Relaxed surfaces of Al3BC3 (P63/mmc)

Miller indices refer to the conventional cell with roughly a = 3.4 Å, c = 15.8 Å. A slab's termination, or an adsorbate's site, needn't be the most stable one. Unless it was free, the lattice is the bulk crystal's, which may come from another functional.

A (10-10) slab (24 Al, 8 B and 24 C atoms), relaxed in r2SCAN+rVV10 with the first 22 atoms held:
56
Lattice="3.3812 0 0 0 15.6622 0 0 0 24.6567" pbc="T T F"
B 0 0 10.864
C 0 1.428 10.864
Al 0 3.916 10.864
C 0 6.403 10.864
B 0 7.831 10.864
C 0 9.259 10.864
Al 0 11.747 10.864
C 0 14.234 10.864
Al 1.691 1.916 11.84
C 1.691 3.916 11.84
Al 1.691 5.915 11.84
Al 0 9.747 12.816
C 0 11.747 12.816
Al 0 13.746 12.816
B 1.691 0 13.792
C 1.691 1.428 13.792
Al 1.691 3.916 13.792
C 1.691 6.403 13.792
B 1.691 7.831 13.792
C 1.691 9.259 13.792
Al 1.691 11.747 13.792
C 1.691 14.234 13.792
C 0 11.747 7.016
Al 0 9.818 7.139
Al 0 13.675 7.139
B 1.691 0.274 7.767
C 1.691 1.68 7.848
C 1.691 6.151 7.848
B 1.691 7.557 7.767
C 1.691 9.055 7.809
C 1.691 14.439 7.809
Al 1.691 11.747 7.936
Al 1.691 3.916 8.047
Al 0 1.928 8.87
C 0 3.916 8.94
Al 0 5.903 8.87
Al 1.691 9.705 9.847
Al 1.691 13.788 9.847
C 1.691 11.747 9.875
Al 0 1.874 14.809
C 0 3.916 14.782
Al 0 5.957 14.809
C 1.691 11.747 15.716
Al 1.691 9.759 15.787
Al 1.691 13.734 15.787
Al 0 11.747 16.609
Al 0 3.916 16.721
C 0 1.224 16.848
C 0 6.608 16.848
C 0 9.511 16.808
C 0 13.982 16.808
B 0 8.105 16.89
B 0 15.388 16.89
Al 1.691 1.987 17.518
Al 1.691 5.844 17.518
C 1.691 3.916 17.641

A (21-30) slab (60 Al, 20 B and 60 C atoms), relaxed in r2SCAN+rVV10 with the first 56 atoms held:
140
Lattice="8.9458 0 0 0 15.6622 0 0 0 24.6186" pbc="T T F"
Al 0 9.747 10.28
C 0 11.747 10.28
Al 0 13.746 10.28
B 1.917 0 10.649
C 1.917 1.428 10.649
Al 1.917 3.916 10.649
C 1.917 6.403 10.649
B 1.917 7.831 10.649
C 1.917 9.259 10.649
Al 1.917 11.747 10.649
C 1.917 14.234 10.649
Al 3.834 1.916 11.018
C 3.834 3.916 11.018
Al 3.834 5.915 11.018
Al 5.751 9.747 11.387
C 5.751 11.747 11.387
Al 5.751 13.746 11.387
B 7.668 0 11.756
C 7.668 1.428 11.756
Al 7.668 3.916 11.756
C 7.668 6.403 11.756
B 7.668 7.831 11.756
C 7.668 9.259 11.756
Al 7.668 11.747 11.756
C 7.668 14.234 11.756
Al 0.639 1.916 12.125
C 0.639 3.916 12.125
Al 0.639 5.915 12.125
Al 2.556 9.747 12.494
C 2.556 11.747 12.494
Al 2.556 13.746 12.494
B 4.473 0 12.863
C 4.473 1.428 12.863
Al 4.473 3.916 12.863
C 4.473 6.403 12.863
B 4.473 7.831 12.863
C 4.473 9.259 12.863
Al 4.473 11.747 12.863
C 4.473 14.234 12.863
Al 6.39 1.916 13.232
C 6.39 3.916 13.232
Al 6.39 5.915 13.232
Al 8.307 9.747 13.601
C 8.307 11.747 13.601
Al 8.307 13.746 13.601
B 1.278 0 13.969
C 1.278 1.428 13.969
Al 1.278 3.916 13.969
C 1.278 6.403 13.969
B 1.278 7.831 13.969
C 1.278 9.259 13.969
Al 1.278 11.747 13.969
C 1.278 14.234 13.969
Al 3.195 1.916 14.338
C 3.195 3.916 14.338
Al 3.195 5.915 14.338
C 0.636 11.747 6.961
B 2.624 7.858 7.139
Al 0.712 9.831 7.123
Al 0.712 13.662 7.123
B 2.624 15.636 7.139
C 2.561 9.316 7.238
C 2.561 14.178 7.238
C 2.642 1.425 7.263
Al 2.629 3.916 7.331
C 2.642 6.406 7.263
Al 2.54 11.747 7.327
C 4.536 3.916 7.68
Al 4.372 2.023 7.817
Al 4.372 5.809 7.817
C 6.41 11.747 8.116
Al 6.466 9.847 8.237
Al 6.466 13.646 8.237
B 8.276 0.254 8.286
B 8.276 7.577 8.286
C 8.266 9.066 8.333
C 8.266 14.427 8.333
C 8.319 1.668 8.354
C 8.319 6.163 8.354
Al 8.321 11.747 8.416
Al 8.364 3.916 8.518
Al 1.335 1.892 8.709
Al 1.335 5.939 8.709
C 1.339 3.916 8.755
Al 3.159 9.727 9.093
Al 3.159 13.766 9.093
C 3.194 11.747 9.156
B 5.124 0.01 9.507
C 5.158 1.436 9.537
C 5.158 6.395 9.537
B 5.124 7.821 9.507
C 5.091 9.253 9.508
C 5.091 14.241 9.508
Al 5.144 3.916 9.553
Al 5.079 11.747 9.551
Al 7.08 1.927 9.881
C 7.035 3.916 9.933
Al 7.08 5.904 9.881
Al 5.061 9.758 14.738
C 5.106 11.747 14.686
Al 5.061 13.736 14.738
C 7.049 1.422 15.111
Al 7.062 3.916 15.068
C 7.049 6.41 15.111
B 7.017 7.841 15.111
C 6.983 9.267 15.082
Al 6.997 11.747 15.065
C 6.983 14.227 15.082
B 7.017 15.652 15.111
Al 0.036 1.896 15.526
C 0.001 3.916 15.463
Al 0.036 5.935 15.526
Al 1.86 9.723 15.909
C 1.856 11.747 15.864
Al 1.86 13.77 15.909
Al 3.777 11.747 16.101
Al 3.819 3.916 16.203
C 3.874 1.235 16.286
C 3.874 6.596 16.286
B 3.864 8.085 16.333
C 3.822 9.499 16.265
C 3.822 13.995 16.265
B 3.864 15.408 16.333
Al 5.675 2.016 16.382
Al 5.675 5.815 16.382
C 5.731 3.916 16.502
Al 7.769 9.854 16.802
Al 7.769 13.64 16.802
C 7.604 11.747 16.939
Al 0.655 3.916 17.292
Al 0.566 11.747 17.288
C 0.634 1.485 17.38
C 0.634 6.347 17.38
C 0.553 9.256 17.356
C 0.553 14.237 17.356
B 0.571 0.026 17.48
Al 2.483 2 17.496
Al 2.483 5.831 17.496
B 0.571 7.805 17.48
C 2.559 3.916 17.658

A (10-10) slab (36 Al, 12 B and 36 C atoms), relaxed in r2SCAN+rVV10 with the first 28 atoms held:
84
Lattice="3.3812 0 0 0 15.6622 0 0 0 30.5131" pbc="T T F"
Al 0 9.747 12.816
C 0 11.747 12.816
Al 0 13.746 12.816
B 1.691 0 13.792
C 1.691 1.428 13.792
Al 1.691 3.916 13.792
C 1.691 6.403 13.792
B 1.691 7.831 13.792
C 1.691 9.259 13.792
Al 1.691 11.747 13.792
C 1.691 14.234 13.792
Al 0 1.916 14.769
C 0 3.916 14.769
Al 0 5.915 14.769
Al 1.691 9.747 15.745
C 1.691 11.747 15.745
Al 1.691 13.746 15.745
B 0 0 16.721
C 0 1.428 16.721
Al 0 3.916 16.721
C 0 6.403 16.721
B 0 7.831 16.721
C 0 9.259 16.721
Al 0 11.747 16.721
C 0 14.234 16.721
Al 1.691 1.916 17.697
C 1.691 3.916 17.697
Al 1.691 5.915 17.697
C 0 11.747 6.992
Al 0 9.818 7.105
Al 0 13.676 7.105
B 1.691 0.276 7.745
B 1.691 7.555 7.745
C 1.691 1.682 7.839
C 1.691 6.149 7.839
C 1.691 9.052 7.772
C 1.691 14.441 7.772
Al 1.691 11.747 7.912
Al 1.691 3.916 8.046
Al 0 1.93 8.86
C 0 3.916 8.943
Al 0 5.901 8.86
Al 1.691 9.709 9.809
Al 1.691 13.784 9.809
C 1.691 11.747 9.854
B 0 0.002 10.832
B 0 7.829 10.832
C 0 9.268 10.814
Al 0 11.747 10.848
C 0 14.225 10.814
C 0 1.427 10.853
Al 0 3.916 10.871
C 0 6.404 10.853
Al 1.691 1.909 11.828
C 1.691 3.916 11.845
Al 1.691 5.923 11.828
Al 0 9.74 18.685
C 0 11.747 18.668
Al 0 13.754 18.685
Al 1.691 11.747 19.642
C 1.691 1.437 19.699
Al 1.691 3.916 19.665
C 1.691 6.394 19.699
B 1.691 7.833 19.681
C 1.691 9.258 19.66
C 1.691 14.235 19.66
B 1.691 15.66 19.681
Al 0 1.878 20.704
C 0 3.916 20.659
Al 0 5.953 20.704
C 1.691 11.747 21.57
Al 1.691 9.761 21.653
Al 1.691 13.732 21.653
Al 0 11.747 22.467
Al 0 3.916 22.601
C 0 1.221 22.741
C 0 6.61 22.741
C 0 9.513 22.674
C 0 13.98 22.674
B 0 8.107 22.768
B 0 15.386 22.768
Al 1.691 1.987 23.408
Al 1.691 5.845 23.408
C 1.691 3.916 23.521
